Relaxed structures from a DFT study of interstitial O in amorphous In-Zn oxide (In:Zn = 5:1)

They can include metastable forms and reference structures, such as a clean host or a free molecule. Learned potentials proposed many of the starting structures, and made any amorphous part.

A periodic cell (In60O103Zn12, charge -2), relaxed in r2SCAN:
175
Lattice="13.3101 0 0 0 13.3101 0 0 0 13.3101" pbc="T T T"
O 12.538 5.534 0.03
O 1.904 4.668 0.056
O 12.187 12.714 0.054
O 11.031 9.275 0.164
In 2.54 8.631 0.254
In 12.742 10.526 0.4
O 2.672 12.556 0.367
O 6.641 0.377 0.532
In 5.554 2.268 0.486
In 9.816 2.521 0.598
O 3.466 2.128 0.695
In 7.942 5.173 0.752
Zn 11.17 6.982 0.773
O 8.029 8.85 0.812
O 0.33 1.848 0.881
In 5.758 8.565 0.873
O 9.724 12.016 0.923
In 13.276 3.888 1.075
In 3.557 5.496 1.128
O 7.731 3.165 1.352
O 1.122 9.927 1.41
In 2.047 0.908 1.532
O 3.976 9.459 1.658
O 9.485 6.133 1.829
In 9.576 10.14 1.751
O 6.637 6.274 1.925
In 8.077 13.071 1.87
O 11.235 3.484 1.978
O 2.455 7.223 1.96
In 2.95 11.254 2.016
In 11.472 12.936 2.003
O 9.854 1.069 2.187
O 11.857 10.883 2.376
O 11.999 6.8 2.622
O 5.406 1.974 2.696
In 8.098 7.665 2.738
O 7.832 11.189 2.682
O 1.278 12.489 2.693
O 0.898 4.708 2.794
O 4.188 4.931 3.005
O 6.159 8.673 2.984
In 0.768 6.8 3.101
In 10.727 5.072 3.25
O 9.74 8.808 3.278
O 4.579 11.918 3.284
O 2.102 1.937 3.446
In 7.477 2.76 3.372
In 0.31 10.448 3.498
O 12.258 0.591 3.638
O 7.534 0.724 3.748
In 3.923 3.038 3.718
In 3.686 8.366 3.672
In 6.027 5.683 3.824
O 2.362 10.117 3.843
In 10.906 2.135 3.857
In 6.285 10.586 3.933
In 5.365 0.323 4.08
O 9.284 3.519 4.189
In 0.841 3.447 4.444
In 11.269 8.027 4.42
O 13.261 8.527 4.35
In 0.819 0.132 4.485
O 12.114 3.804 4.581
O 6.245 3.806 4.663
O 7.673 6.809 4.651
O 2.203 6.972 4.695
O 4.865 6.946 4.965
O 10.669 6.089 5.086
O 9.747 11.844 5.06
O 4.719 9.661 5.163
O 13.129 11.65 5.296
O 6.362 12.331 5.405
O 4.584 1.754 5.463
O 2.714 3.775 5.467
In 3.288 11.133 5.47
O 2.612 13.058 5.456
In 8.334 0.021 5.62
O 10.234 1.167 5.656
O 0.586 1.81 5.837
Zn 6.277 8.065 5.756
O 7.233 9.779 5.851
In 3.54 5.637 6.007
O 10.047 8.476 6.117
In 11.389 12.649 6.12
Zn 9.342 3.055 6.214
Zn 11.948 4.987 6.245
In 8.973 6.602 6.316
In 2.646 1.647 6.411
In 1.282 7.83 6.373
In 9.19 10.369 6.402
In 5.948 2.891 6.636
O 7.769 1.846 6.666
O 1.926 9.97 6.689
O 0.24 5.856 6.854
Zn 13.242 10.468 7.026
O 8.344 4.731 7.127
O 11.022 3.515 7.221
O 5.12 4.697 7.186
O 12.843 8.509 7.249
In 6.243 11.115 7.198
Zn 12.472 2.079 7.389
O 3.009 7.026 7.37
O 7.201 7.353 7.445
O 11.24 10.859 7.406
O 4.297 11.762 7.513
O 8.172 12.077 7.478
O 12.176 0.196 7.866
O 10.775 6.491 8.097
In 10.943 8.771 8.105
O 2.923 1.033 8.295
O 0.551 2.759 8.541
In 6.556 5.576 8.476
O 9.023 9.55 8.5
In 2.628 10.689 8.523
Zn 7.714 1.372 8.616
O 5.757 1.702 8.569
In 9.836 4.635 8.69
In 12.928 6.698 8.693
O 0.528 10.834 8.999
In 4.524 0.006 9.113
In 7.245 8.496 9.255
O 6.572 10.465 9.253
In 3.432 7.368 9.355
O 1.335 7.771 9.384
O 3.939 9.361 9.367
O 8.593 2.926 9.553
In 8.627 11.437 9.561
In 12.414 12.266 9.606
O 8.354 5.694 9.834
O 5.643 7.122 9.801
O 8.554 0.243 9.91
In 1.754 1.685 9.871
Zn 13.061 3.707 9.932
O 11.944 8.437 9.98
O 11.078 3.713 10.127
O 5.791 4.431 10.116
O 3.167 11.985 10.093
Zn 5.127 2.644 10.257
O 12.979 5.56 10.481
O 10.684 11.056 10.572
In 10.04 1.881 10.671
In 0.587 9.166 10.65
O 5.655 12.618 10.725
O 11.455 0.399 10.837
O 0.788 0.067 10.868
O 3.482 2.103 10.938
O 3.084 5.976 10.885
In 4.793 10.582 10.9
O 8.499 8.674 11.031
In 7.606 3.99 11.122
O 0.805 2.864 11.427
In 10.584 8.945 11.438
Zn 8.561 6.785 11.471
In 5.049 5.872 11.657
In 7.218 0.212 11.791
O 6.48 2.262 11.774
O 0.083 10.818 11.764
O 8.304 11.596 11.763
In 1.97 11.905 11.846
In 11.199 4.867 11.896
In 1.167 5.961 11.88
O 2.915 10.02 11.988
O 10.377 6.846 12.194
In 10.281 12.428 12.206
In 12.934 1.245 12.279
O 7.088 5.867 12.305
O 0.919 7.938 12.404
O 5.87 9.642 12.388
Zn 7.745 9.897 12.441
O 9.209 1.022 12.469
Zn 2.787 3.114 12.454
O 11.442 2.722 12.562
O 9.202 4.163 12.566
O 4.804 4.292 13.156
O 4.352 7.184 13.289

A periodic cell (In60O103Zn12, charge -2), relaxed in HSE06:
175
Lattice="13.3101 0 0 0 13.3101 0 0 0 13.3101" pbc="T T T"
O 12.532 5.477 0.033
O 4.364 7.199 0.003
O 1.927 4.693 0.053
O 10.95 9.528 0.054
O 12.166 12.741 0.056
In 2.525 8.652 0.274
In 12.734 10.585 0.39
O 2.653 12.567 0.379
O 6.644 0.399 0.519
In 5.538 2.272 0.472
In 9.816 2.518 0.604
O 3.464 2.116 0.651
O 0.374 1.882 0.842
In 7.911 5.149 0.756
Zn 11.136 6.788 0.815
O 8.009 8.855 0.801
In 5.737 8.616 0.881
O 9.697 12.053 0.934
In 13.293 3.892 1.113
In 3.577 5.508 1.129
O 7.761 3.16 1.37
O 1.101 9.952 1.396
In 2.054 0.922 1.538
O 3.951 9.463 1.691
In 9.531 10.158 1.707
O 9.466 6.071 1.85
O 6.652 6.255 1.949
In 8.058 13.087 1.866
O 11.247 3.474 1.985
O 2.438 7.23 1.98
In 2.947 11.271 2.024
In 11.436 12.941 2
O 9.844 1.081 2.196
O 11.866 10.916 2.368
O 11.991 6.735 2.635
O 5.399 1.978 2.691
In 8.088 7.662 2.714
O 7.811 11.208 2.672
O 1.313 12.518 2.7
O 0.892 4.713 2.822
O 4.184 4.931 3.004
O 6.18 8.69 2.967
In 0.759 6.8 3.126
O 9.75 8.788 3.194
O 4.6 11.936 3.248
In 10.719 5.027 3.283
O 2.125 1.964 3.435
In 7.486 2.757 3.372
In 0.29 10.445 3.483
O 12.292 0.62 3.577
O 7.527 0.731 3.75
In 3.935 3.047 3.72
In 3.637 8.376 3.682
In 6.016 5.685 3.825
O 2.332 10.136 3.847
In 10.92 2.116 3.864
In 6.269 10.595 3.92
In 5.369 0.325 4.067
O 9.297 3.489 4.199
O 13.206 8.529 4.289
In 11.234 8.008 4.38
In 0.809 0.117 4.485
In 0.859 3.434 4.452
O 12.133 3.781 4.599
O 7.66 6.821 4.638
O 6.263 3.81 4.651
O 2.177 7.001 4.729
O 4.846 6.944 4.956
O 10.662 6.078 5.089
O 4.692 9.669 5.12
O 9.722 11.828 5.078
O 13.118 11.658 5.283
O 6.357 12.339 5.399
O 2.611 13.038 5.445
O 4.592 1.755 5.454
O 2.73 3.783 5.471
In 3.263 11.115 5.484
In 8.331 0.014 5.614
O 10.249 1.13 5.644
Zn 6.276 8.066 5.736
O 0.619 1.792 5.829
O 7.204 9.791 5.857
In 3.562 5.63 6.023
O 10.022 8.453 6.089
In 11.369 12.604 6.132
Zn 9.356 3.038 6.22
Zn 11.95 4.982 6.261
In 8.95 6.59 6.29
In 2.665 1.614 6.394
In 1.302 7.796 6.444
In 9.171 10.347 6.403
In 5.957 2.884 6.624
O 7.773 1.842 6.664
O 1.939 9.957 6.719
O 0.241 5.845 6.902
Zn 13.244 10.454 7.028
O 8.364 4.743 7.135
O 11.021 3.501 7.232
O 5.162 4.693 7.18
In 6.25 11.14 7.198
O 12.857 8.495 7.252
O 11.231 10.803 7.348
Zn 12.472 2.041 7.394
O 3.029 6.991 7.403
O 7.206 7.349 7.442
O 4.303 11.753 7.528
O 8.174 12.074 7.472
O 12.161 0.153 7.864
O 10.805 6.485 8.121
In 10.943 8.742 8.069
O 2.928 1.026 8.283
In 6.566 5.588 8.491
O 9.039 9.546 8.492
In 2.626 10.7 8.542
Zn 7.711 1.388 8.629
O 5.75 1.701 8.563
O 0.53 2.72 8.559
In 9.844 4.636 8.69
In 12.926 6.691 8.723
O 0.525 10.845 9
In 4.521 0.007 9.117
In 7.256 8.506 9.236
O 6.587 10.464 9.235
In 3.446 7.383 9.375
O 1.336 7.775 9.389
O 3.91 9.375 9.416
In 8.634 11.447 9.548
O 8.614 2.921 9.574
In 12.424 12.279 9.629
O 8.37 5.68 9.838
O 5.662 7.138 9.794
O 8.537 0.239 9.915
In 1.751 1.66 9.858
Zn 13.07 3.699 9.943
O 11.93 8.45 9.972
O 11.082 3.733 10.131
O 5.808 4.45 10.13
O 3.158 11.997 10.1
Zn 5.128 2.663 10.252
O 13.021 5.553 10.498
O 10.684 11.098 10.532
In 0.558 9.163 10.639
In 10.046 1.889 10.7
O 5.646 12.62 10.725
O 11.453 0.409 10.841
O 0.787 0.065 10.879
O 3.467 2.131 10.9
O 3.126 5.999 10.897
In 4.782 10.599 10.925
O 8.51 8.656 11.009
In 7.615 3.988 11.124
O 0.809 2.839 11.424
In 10.574 8.976 11.413
Zn 8.599 6.772 11.475
In 5.076 5.878 11.683
O 8.31 11.591 11.749
In 7.219 0.212 11.783
O 6.481 2.267 11.768
O 0.117 10.812 11.762
In 11.202 4.851 11.894
In 1.211 5.971 11.872
In 1.98 11.909 11.859
O 2.959 10.063 12.054
O 10.414 6.859 12.229
In 10.27 12.419 12.207
In 12.923 1.246 12.28
O 7.113 5.869 12.304
Zn 2.699 3.068 12.441
O 0.96 7.937 12.381
O 5.864 9.67 12.401
Zn 7.74 9.879 12.407
O 9.205 1.018 12.47
O 11.414 2.7 12.543
O 9.203 4.165 12.57
O 4.881 4.327 13.215

A periodic cell (In60O102Zn12), relaxed in r2SCAN:
174
Lattice="13.3101 0 0 0 13.3101 0 0 0 13.3101" pbc="T T T"
O 11.009 9.52 0.016
O 1.997 4.672 0.162
In 2.356 8.463 0.336
In 12.797 10.582 0.338
O 2.722 12.606 0.344
O 6.672 0.319 0.492
In 5.634 2.219 0.507
In 9.829 2.498 0.551
O 3.82 9.871 0.632
O 3.548 2.123 0.749
In 5.593 8.701 0.725
O 0.334 1.853 0.842
In 7.888 5.116 0.758
Zn 11.215 6.777 0.795
O 7.89 8.882 0.86
O 9.721 12.042 0.867
In 0.059 3.901 1.146
In 3.653 5.519 1.204
O 7.714 3.104 1.326
O 1.049 9.8 1.437
In 2.066 0.928 1.493
In 9.636 10.171 1.725
O 9.487 6.056 1.79
O 11.283 3.465 1.935
In 3.011 11.231 1.946
In 11.498 12.947 1.926
In 8.086 13.027 1.862
O 6.643 6.27 1.965
O 9.886 1.065 2.141
O 2.573 7.295 2.123
O 11.868 10.912 2.328
O 12.038 6.718 2.604
In 8.155 7.616 2.622
O 1.321 12.441 2.645
O 5.434 1.962 2.715
O 7.85 11.126 2.669
O 5.568 8.781 2.847
O 0.977 4.746 2.854
O 4.218 4.941 3.086
In 10.74 5.04 3.245
In 0.81 6.822 3.211
O 9.8 8.742 3.152
O 4.633 11.889 3.169
O 2.093 1.932 3.411
In 7.502 2.717 3.367
In 0.352 10.431 3.429
O 12.224 0.483 3.695
O 7.54 0.677 3.718
In 3.932 3.019 3.715
In 10.924 2.123 3.793
O 2.494 10.06 3.764
In 6.085 5.667 3.873
In 3.713 8.276 3.908
In 6.248 10.56 3.876
In 5.338 0.294 4.054
O 9.304 3.529 4.133
O 13.269 8.543 4.241
In 0.885 0.138 4.419
In 11.297 8.036 4.402
In 0.875 3.454 4.474
O 12.138 3.773 4.555
O 7.708 6.897 4.586
O 6.309 3.788 4.671
O 2.2 6.972 4.869
O 9.743 11.831 5.04
O 10.699 6.098 5.069
O 4.939 6.911 5.065
O 13.211 11.614 5.242
O 4.767 9.745 5.404
O 6.322 12.306 5.365
O 2.681 13.056 5.405
O 4.593 1.741 5.455
O 2.74 3.751 5.492
In 3.22 11.105 5.493
O 10.179 1.18 5.556
In 8.304 13.307 5.609
O 7.287 9.735 5.694
O 0.632 1.781 5.802
Zn 6.352 8.034 5.807
In 11.435 12.714 5.883
In 3.574 5.596 6.067
O 10.057 8.526 6.073
Zn 9.355 3.037 6.166
Zn 11.965 4.972 6.199
In 9.013 6.61 6.293
In 2.67 1.63 6.435
In 9.156 10.385 6.378
In 5.978 2.871 6.612
O 7.784 1.819 6.653
In 1.367 7.774 6.668
O 1.961 9.96 6.779
O 0.228 5.826 6.904
Zn 13.272 10.46 6.925
In 6.131 10.976 7.038
O 8.336 4.724 7.074
O 12.781 8.547 7.066
O 11.023 3.531 7.185
O 5.13 4.645 7.205
Zn 12.504 2.124 7.319
O 3.243 7.077 7.41
O 7.259 7.324 7.445
O 8.055 12.001 7.436
O 11.29 10.969 7.475
O 4.258 11.726 7.631
O 12.143 0.259 7.653
In 10.958 8.834 8.048
O 10.68 6.538 8.067
O 2.908 1.019 8.337
O 0.594 2.833 8.45
In 6.535 5.566 8.466
O 9.024 9.57 8.487
Zn 7.73 1.373 8.6
O 5.774 1.733 8.555
In 9.788 4.627 8.648
In 2.582 10.771 8.619
In 12.774 6.649 8.681
O 0.494 10.892 9.02
In 4.569 0.042 9.07
O 1.271 7.722 9.085
O 6.441 10.261 9.084
In 12.092 12.184 9.231
In 7.343 8.384 9.284
In 3.398 7.337 9.428
O 8.594 2.919 9.547
In 8.523 11.437 9.5
O 8.64 0.227 9.829
Zn 13.004 3.761 9.788
O 8.348 5.728 9.828
O 5.599 7.147 9.776
In 1.818 1.923 9.877
O 11.983 8.444 9.912
O 3.373 9.366 9.983
O 11.058 3.727 10.059
O 5.822 4.444 10.131
Zn 5.179 2.653 10.244
O 3.327 11.967 10.252
O 12.905 5.592 10.469
In 0.654 9.119 10.477
O 10.718 11.014 10.52
O 5.893 12.6 10.496
In 10.095 1.844 10.598
O 11.521 0.346 10.704
In 5.031 10.615 10.692
O 3.091 5.833 10.837
O 0.93 0.315 10.909
O 3.533 2.185 10.983
O 8.559 8.616 11.034
In 7.638 3.985 11.117
O 0.771 3.13 11.369
In 10.625 8.92 11.385
Zn 8.627 6.734 11.533
In 5.061 5.867 11.65
O 8.315 11.549 11.684
In 7.298 0.221 11.763
O 6.515 2.246 11.769
In 1.185 5.716 11.83
In 2.014 12.178 11.82
In 11.23 4.826 11.863
O 0.681 10.596 11.924
O 5.954 9.517 12.125
In 10.331 12.388 12.132
In 12.964 1.34 12.195
O 10.454 6.846 12.238
O 1.127 7.803 12.156
O 7.098 5.866 12.311
O 9.254 0.983 12.404
O 11.391 2.672 12.447
Zn 7.807 9.853 12.432
Zn 3.035 3.223 12.537
O 9.217 4.175 12.572
O 4.848 4.287 13.178
O 12.611 5.452 13.299
O 4.304 7.154 13.275
O 12.248 12.694 13.275
